Relaxed crystal structures

Pb2GeS4 (P21/c), relaxed in r2SCAN:
{"group": "P2_1/c", "cell": {"a": 8.057, "b": 9.304, "c": 10.901, "beta": 114.44}, "sites": [["Pb", "4e", 0.039, 0.173, 0.339], ["Pb", "4e", 0.4043, 0.0487, 0.1511], ["Ge", "4e", 0.2834, 0.6902, 0.9937], ["S", "4e", 0.0803, 0.6355, 0.4427], ["S", "4e", 0.2215, 0.5887, 0.7961], ["S", "4e", 0.2486, 0.5227, 0.1277], ["S", "4e", 0.4474, 0.2035, 0.9033]]}

Cu2ZnGeSe2S2 (C2), relaxed in r2SCAN:
{"group": "C2", "cell": {"a": 7.665, "b": 10.832, "c": 5.456, "beta": 134.83}, "sites": [["Cu", "2a", 0, 0, 0], ["Cu", "2b", 0, 0.722, 0.5], ["Zn", "2b", 0, 0.2297, 0.5], ["Ge", "2a", 0, 0.4885, 0], ["S", "4c", 0.2588, 0.1103, 0.0048], ["Se", "4c", 0.7587, 0.8628, 0.505]]}
